Relaxed structures: Fm-3m ThN(100) on Pnma LaBO3(101)

4 cells of ThN(100) on 1 of LaBO3(101), with [001] along [010]; the film is strained by −1.0% and −2.4% in the plane and +1.5% along its normal. The learned potential PET-MAD placed the film on the substrate, for up to three pairs of terminations. DFT then relaxed up to 6 Å on each side of the interface, with the rest of the substrate held and the rest of the film rigid, and the same atoms of each slab alone.

The interface (16 B, 16 La, 20 N, 48 O and 20 Th atoms), relaxed in r2SCAN+rVV10:
120
Lattice="5.1083 0 0 0 10.0764 0 0 0 44.8" pbc="T T F"
O 2.606 9.908 7.222
O 5.049 9.9 7.217
B 3.83 0.333 7.561
La 1.274 1.937 7.686
O 0.097 4.09 8.023
O 2.449 4.072 8.049
O 3.836 1.513 8.314
B 1.275 4.732 8.281
La 1.276 8.255 8.335
O 3.832 7.54 8.889
O 1.282 5.943 8.954
La 3.829 5.213 9.712
B 3.832 8.566 9.79
O 1.279 1.774 9.973
O 2.65 9.143 10.199
O 5.015 9.141 10.197
B 1.279 2.987 10.646
La 3.833 1.369 10.736
O 0.093 3.537 11.039
O 2.465 3.531 11.052
O 2.644 6.494 11.868
O 5.018 6.494 11.867
La 1.278 8.622 12.225
B 3.831 7.037 12.296
O 0.091 0.855 12.711
O 2.463 0.855 12.711
La 1.277 4.754 13.01
O 3.831 8.205 13.015
B 1.277 1.437 13.093
O 3.831 4.145 13.704
O 1.277 2.506 13.951
La 3.831 1.897 14.645
B 3.831 5.214 14.562
O 1.277 8.523 14.64
O 2.645 5.797 14.945
O 5.018 5.797 14.945
La 3.831 8.074 15.447
B 1.277 9.69 15.359
O 0.091 0.17 15.78
O 2.463 0.17 15.78
O 2.645 3.136 16.621
O 5.018 3.136 16.621
B 3.831 3.692 17.041
La 1.277 5.308 16.953
O 0.091 7.585 17.456
O 2.463 7.585 17.456
La 1.277 1.408 17.756
O 3.831 4.859 17.76
B 1.277 8.168 17.838
O 3.831 0.799 18.45
O 1.277 9.237 18.696
B 3.831 1.868 19.308
O 1.277 5.177 19.386
La 3.831 8.628 19.39
O 2.645 2.451 19.69
O 5.018 2.451 19.69
B 1.277 6.349 20.106
La 3.829 4.769 20.19
O 0.092 6.902 20.519
O 2.462 6.903 20.518
O 2.633 9.894 21.394
O 5.022 9.896 21.371
B 3.831 0.393 21.72
La 1.273 2.032 21.666
O 0.098 4.267 22.192
O 2.444 4.267 22.19
O 3.834 1.629 22.33
B 1.271 4.826 22.64
La 1.272 8.133 22.605
O 3.83 7.475 23.124
O 1.272 5.858 23.548
B 3.828 8.491 24.044
La 3.822 5.196 24.107
O 2.654 9.016 24.519
O 4.999 9.06 24.476
La 3.82 1.239 24.717
O 1.27 1.539 24.953
O 0.033 3.575 25.149
O 2.494 3.582 25.152
B 1.265 2.919 25.568
N 3.817 5.762 26.971
N 3.818 0.612 27.134
Th 1.262 5.594 27.117
Th 3.814 8.174 27.064
Th 1.262 0.492 27.175
N 1.264 2.938 27.185
Th 3.817 3.201 27.297
N 1.256 7.985 27.328
N 3.814 8.08 29.543
N 1.261 5.659 29.616
N 1.26 0.566 29.709
Th 3.815 0.558 29.746
Th 1.26 3.083 29.744
Th 3.816 5.596 29.726
N 3.813 3.053 29.797
Th 1.26 8.114 29.778
Th 1.261 0.563 32.316
N 3.815 0.563 32.316
N 1.261 3.082 32.316
Th 3.815 3.082 32.316
Th 1.261 5.601 32.316
N 3.815 5.601 32.316
N 1.261 8.12 32.316
Th 3.815 8.12 32.316
Th 3.818 0.558 34.85
Th 1.264 3.077 34.85
Th 3.818 5.596 34.85
Th 1.264 8.115 34.85
N 1.263 0.562 34.993
N 3.817 3.081 34.993
N 1.263 5.6 34.993
N 3.817 8.119 34.993
N 3.817 0.564 37.321
N 1.263 3.084 37.321
N 3.817 5.603 37.321
N 1.263 8.122 37.321
Th 1.267 0.558 37.407
Th 3.821 3.077 37.407
Th 1.267 5.596 37.407
Th 3.821 8.115 37.407

The strained slab of Fm-3m ThN(100) alone (20 N and 20 Th atoms), relaxed in r2SCAN+rVV10:
40
Lattice="5.1083 0 0 0 10.0764 0 0 0 24" pbc="T T F"
N 3.705 0.793 6.845
N 1.15 3.312 6.845
N 3.704 5.831 6.846
N 1.15 8.349 6.845
Th 1.15 0.792 6.88
Th 3.704 3.311 6.879
Th 1.15 5.831 6.879
Th 3.704 8.35 6.879
N 1.15 0.792 9.365
Th 3.704 0.792 9.433
Th 1.15 3.311 9.433
N 3.704 3.312 9.364
N 1.15 5.83 9.364
Th 3.704 5.83 9.433
Th 1.15 8.349 9.433
N 3.704 8.349 9.364
Th 1.15 0.792 12
N 3.705 0.792 12
N 1.15 3.311 12
Th 3.705 3.311 12
Th 1.15 5.83 12
N 3.705 5.83 12
N 1.15 8.349 12
Th 3.705 8.349 12
Th 3.708 0.787 14.534
Th 1.153 3.306 14.534
Th 3.708 5.825 14.534
Th 1.153 8.344 14.534
N 1.153 0.791 14.677
N 3.707 3.31 14.677
N 1.153 5.829 14.677
N 3.707 8.348 14.677
N 3.707 0.794 17.005
N 1.152 3.313 17.005
N 3.707 5.832 17.005
N 1.152 8.351 17.005
Th 1.156 0.787 17.091
Th 3.71 3.306 17.091
Th 1.156 5.825 17.091
Th 3.71 8.345 17.091
